Relaxed structures from a DFT study of Mg on Zn's site next to interstitial H in ZnO (P63mc)

They can include metastable forms, forms that only their symmetry keeps from distorting, and reference structures, such as a clean host or a free molecule. Many lattices were held, and may come from another functional. Learned potentials proposed many of the starting structures, and made any amorphous part.

A supercell with the defect (1 H, 1 Mg, 36 O and 35 Zn atoms, charge +1), relaxed in HSE06:
73
Lattice="1.6177 -8.4059 -5.2115 -1.6177 8.4059 -5.2115 9.7063 0 -5.2115" pbc="T T T"
O 8.084 -0.937 -13.657
Zn 9.7 -1.873 -13.035
Zn 8.09 0.931 -13.042
O 6.479 -1.884 -11.051
O 9.708 -1.869 -11.058
O 4.888 0.907 -11.08
O 8.094 0.937 -11.066
O 6.499 3.712 -11.058
O 8.078 6.527 -11.06
O 8.075 -4.665 -11.045
Zn 3.238 1.733 -10.519
Zn 4.953 4.731 -10.51
Zn 9.7 -3.729 -10.423
Zn 1.593 -0.94 -10.433
Zn 4.865 -0.949 -10.428
Zn 8.099 -0.92 -10.441
Zn 6.482 1.853 -10.416
Zn 8.091 4.669 -10.423
Zn 6.589 -3.668 -10.295
Zn 3.231 3.699 -8.643
O 8.095 -6.541 -8.467
O 1.607 -0.936 -8.458
O 4.856 -0.932 -8.455
O 8.092 -0.933 -8.464
O 3.234 1.805 -8.498
O 1.603 4.684 -8.483
O 4.864 4.678 -8.483
O 3.236 -3.735 -8.353
O 9.716 -3.735 -8.449
O 0.004 1.875 -8.445
O 6.467 1.87 -8.442
O 8.076 4.668 -8.449
O 6.471 -3.74 -8.35
Zn 6.488 -7.474 -7.844
Zn 1.582 -4.689 -7.819
Zn 8.126 -4.694 -7.818
Zn 9.704 -1.867 -7.826
Zn 3.232 -1.827 -7.818
Zn 6.478 -1.832 -7.816
Zn 1.599 0.924 -7.813
Zn 4.867 0.929 -7.81
Zn 8.093 0.932 -7.83
Zn 0.005 3.736 -7.814
Zn 6.464 3.732 -7.813
Zn 1.616 6.546 -7.818
Zn 4.851 6.541 -7.821
Zn 4.852 -4.678 -7.735
H 3.243 4.007 -6.56
O 3.204 -7.491 -5.87
O 8.092 0.939 -5.854
O 1.59 -4.682 -5.848
O 3.231 -1.818 -5.846
O 6.475 -1.827 -5.845
O 1.635 0.961 -5.838
O 4.834 0.959 -5.835
O 0.017 3.746 -5.834
O 1.616 6.536 -5.834
O 4.852 -4.678 -5.691
O 3.236 3.782 -5.627
Zn 3.137 -3.666 -5.299
Zn 1.61 -6.54 -5.208
Zn 1.593 -0.91 -5.217
Zn 4.859 -0.912 -5.21
Zn 8.105 -0.914 -5.209
Mg 3.234 1.833 -5.175
Zn -0.005 1.867 -5.23
Zn 6.479 1.86 -5.232
Zn 1.504 4.745 -5.088
O -0.004 1.87 -3.255
O 1.619 -0.936 -3.241
O 4.85 -0.94 -3.235
O 3.236 1.888 -3.215
Zn 1.602 0.931 -2.633

A supercell with the defect (1 H, 1 Mg, 36 O and 35 Zn atoms, charge +1), relaxed in PBEsol:
73
Lattice="1.6177 -8.4059 -5.2115 -1.6177 8.4059 -5.2115 9.7063 0 -5.2115" pbc="T T T"
O 8.085 -0.937 -13.659
Zn 9.7 -1.874 -13.033
Zn 8.088 0.931 -13.041
O 6.481 -1.88 -11.054
O 9.708 -1.871 -11.059
O 4.889 0.907 -11.078
O 8.092 0.936 -11.067
O 6.501 3.711 -11.058
O 8.079 6.527 -11.062
O 8.077 -4.668 -11.046
Zn 3.238 1.732 -10.516
Zn 4.954 4.728 -10.506
Zn 9.698 -3.729 -10.42
Zn 1.594 -0.941 -10.432
Zn 4.866 -0.949 -10.427
Zn 8.1 -0.92 -10.438
Zn 6.483 1.853 -10.413
Zn 8.093 4.67 -10.421
Zn 6.592 -3.664 -10.295
Zn 3.23 3.697 -8.635
O 8.094 -6.542 -8.468
O 1.607 -0.939 -8.459
O 4.857 -0.936 -8.457
O 8.093 -0.933 -8.464
O 3.233 1.798 -8.492
O 1.599 4.686 -8.481
O 4.866 4.679 -8.479
O 3.235 -3.736 -8.353
O 6.471 -3.741 -8.35
O 9.715 -3.735 -8.449
O 0 1.876 -8.447
O 6.469 1.87 -8.443
O 8.074 4.667 -8.45
Zn 6.485 -7.472 -7.84
Zn 1.581 -4.689 -7.818
Zn 8.126 -4.694 -7.817
Zn 9.705 -1.866 -7.825
Zn 3.232 -1.828 -7.816
Zn 6.48 -1.834 -7.815
Zn 1.592 0.919 -7.814
Zn 4.873 0.923 -7.81
Zn 8.093 0.931 -7.828
Zn 0.002 3.735 -7.812
Zn 6.465 3.73 -7.811
Zn 1.616 6.548 -7.818
Zn 4.852 6.543 -7.82
Zn 4.851 -4.678 -7.731
H 3.243 4.023 -6.587
O 3.201 -7.491 -5.868
O 8.095 0.937 -5.855
O 1.588 -4.682 -5.848
O 3.233 -1.816 -5.846
O 6.477 -1.829 -5.845
O 1.624 0.955 -5.844
O 4.844 0.953 -5.841
O 0.017 3.745 -5.835
O 1.616 6.541 -5.838
O 4.852 -4.678 -5.696
O 3.236 3.801 -5.632
Zn 3.136 -3.665 -5.297
Zn 1.61 -6.539 -5.206
Zn 1.592 -0.911 -5.216
Zn 4.863 -0.914 -5.208
Zn 8.107 -0.915 -5.207
Mg 3.234 1.841 -5.184
Zn -0.008 1.866 -5.229
Zn 6.482 1.858 -5.23
Zn 1.503 4.75 -5.088
O -0.005 1.869 -3.256
O 1.619 -0.936 -3.242
O 4.851 -0.939 -3.235
O 3.235 1.888 -3.211
Zn 1.602 0.932 -2.63

A supercell with the defect (1 H, 1 Mg, 36 O and 35 Zn atoms, charge +1), relaxed in RPBE:
73
Lattice="1.6177 -8.4059 -5.2115 -1.6177 8.4059 -5.2115 9.7063 0 -5.2115" pbc="T T T"
O 8.082 -0.943 -13.656
Zn 9.698 -1.88 -13.032
Zn 8.085 0.928 -13.044
O 6.48 -1.887 -11.051
O 9.714 -1.867 -11.057
O 4.89 0.907 -11.091
O 8.091 0.935 -11.069
O 8.078 6.522 -11.062
O 8.078 -4.668 -11.042
O 6.494 3.71 -11.048
Zn 3.237 1.723 -10.51
Zn 4.943 4.727 -10.489
Zn 9.702 -3.728 -10.42
Zn 1.594 -0.942 -10.44
Zn 4.869 -0.947 -10.429
Zn 8.099 -0.923 -10.441
Zn 6.48 1.85 -10.412
Zn 8.094 4.665 -10.42
Zn 6.598 -3.667 -10.278
Zn 3.218 3.668 -8.602
O 8.094 -6.54 -8.468
O 1.604 -0.948 -8.465
O 4.86 -0.941 -8.458
O 8.092 -0.937 -8.465
O 3.231 1.771 -8.483
O 1.6 4.684 -8.467
O 4.848 4.671 -8.455
O 3.239 -3.742 -8.353
O 9.715 -3.736 -8.446
O 0 1.871 -8.448
O 6.468 1.867 -8.441
O 8.069 4.661 -8.447
O 6.466 -3.747 -8.336
Zn 6.473 -7.463 -7.858
Zn 1.581 -4.69 -7.818
Zn 8.127 -4.696 -7.809
Zn 9.708 -1.865 -7.827
Zn 3.233 -1.832 -7.821
Zn 6.481 -1.838 -7.808
Zn 1.583 0.906 -7.809
Zn 4.879 0.915 -7.803
Zn 8.096 0.928 -7.831
Zn 0.001 3.731 -7.811
Zn 6.457 3.728 -7.807
Zn 1.617 6.548 -7.815
Zn 4.845 6.543 -7.818
Zn 4.848 -4.687 -7.715
H 3.279 4.121 -6.604
O 3.201 -7.493 -5.884
O 8.094 0.934 -5.856
O 1.592 -4.683 -5.845
O 3.235 -1.813 -5.847
O 6.469 -1.827 -5.835
O 1.64 0.971 -5.84
O 4.831 0.971 -5.834
O 0.019 3.742 -5.835
O 1.62 6.538 -5.837
O 4.849 -4.687 -5.689
O 3.245 3.81 -5.684
Zn 3.141 -3.662 -5.288
Zn 1.614 -6.542 -5.209
Zn 1.598 -0.9 -5.218
Zn 4.857 -0.899 -5.206
Zn 8.107 -0.918 -5.206
Zn -0.007 1.863 -5.231
Mg 3.235 1.873 -5.218
Zn 6.483 1.857 -5.231
Zn 1.509 4.744 -5.089
O -0.005 1.868 -3.258
O 3.235 1.902 -3.259
O 1.622 -0.935 -3.243
O 4.849 -0.935 -3.233
Zn 1.615 0.939 -2.65

A supercell with the defect (1 H, 1 Mg, 36 O and 35 Zn atoms, charge +1), relaxed in r2SCAN:
73
Lattice="1.6177 -8.4059 -5.2115 -1.6177 8.4059 -5.2115 9.7063 0 -5.2115" pbc="T T T"
O 8.085 -0.937 -13.658
Zn 9.701 -1.873 -13.035
Zn 8.088 0.932 -13.042
O 6.48 -1.882 -11.052
O 9.709 -1.869 -11.059
O 4.889 0.907 -11.082
O 8.093 0.938 -11.068
O 6.499 3.712 -11.059
O 8.077 6.526 -11.062
O 8.076 -4.666 -11.046
Zn 3.238 1.73 -10.519
Zn 4.952 4.73 -10.509
Zn 9.699 -3.729 -10.422
Zn 1.592 -0.942 -10.435
Zn 4.865 -0.949 -10.429
Zn 8.1 -0.919 -10.441
Zn 6.482 1.854 -10.415
Zn 8.091 4.669 -10.422
Zn 6.593 -3.665 -10.29
Zn 3.232 3.693 -8.63
O 8.095 -6.541 -8.469
O 1.608 -0.939 -8.46
O 4.857 -0.934 -8.457
O 8.094 -0.933 -8.466
O 3.234 1.797 -8.497
O 1.603 4.683 -8.481
O 4.865 4.678 -8.482
O 9.716 -3.735 -8.449
O 0.003 1.875 -8.445
O 6.468 1.87 -8.443
O 8.075 4.667 -8.449
O 3.237 -3.736 -8.35
O 6.47 -3.741 -8.346
Zn 6.486 -7.472 -7.845
Zn 1.582 -4.69 -7.819
Zn 8.127 -4.694 -7.819
Zn 9.705 -1.866 -7.827
Zn 3.233 -1.828 -7.816
Zn 6.479 -1.832 -7.816
Zn 1.596 0.918 -7.814
Zn 4.87 0.925 -7.81
Zn 8.093 0.931 -7.831
Zn 0.004 3.736 -7.812
Zn 6.464 3.731 -7.811
Zn 1.617 6.544 -7.819
Zn 4.852 6.541 -7.82
Zn 4.851 -4.679 -7.726
H 3.242 4.026 -6.568
O 3.201 -7.491 -5.87
O 8.092 0.938 -5.856
O 1.588 -4.684 -5.848
O 3.232 -1.817 -5.845
O 6.474 -1.826 -5.845
O 1.634 0.96 -5.841
O 4.834 0.959 -5.837
O 0.017 3.747 -5.834
O 1.616 6.538 -5.837
O 4.851 -4.68 -5.69
O 3.237 3.792 -5.631
Zn 3.135 -3.666 -5.297
Zn 1.608 -6.541 -5.205
Zn 1.593 -0.909 -5.217
Zn 4.86 -0.911 -5.209
Zn 8.105 -0.914 -5.208
Mg 3.234 1.841 -5.181
Zn -0.005 1.866 -5.232
Zn 6.479 1.859 -5.233
Zn 1.502 4.749 -5.084
O -0.005 1.868 -3.257
O 1.621 -0.936 -3.242
O 4.852 -0.94 -3.235
O 3.236 1.89 -3.219
Zn 1.603 0.932 -2.633
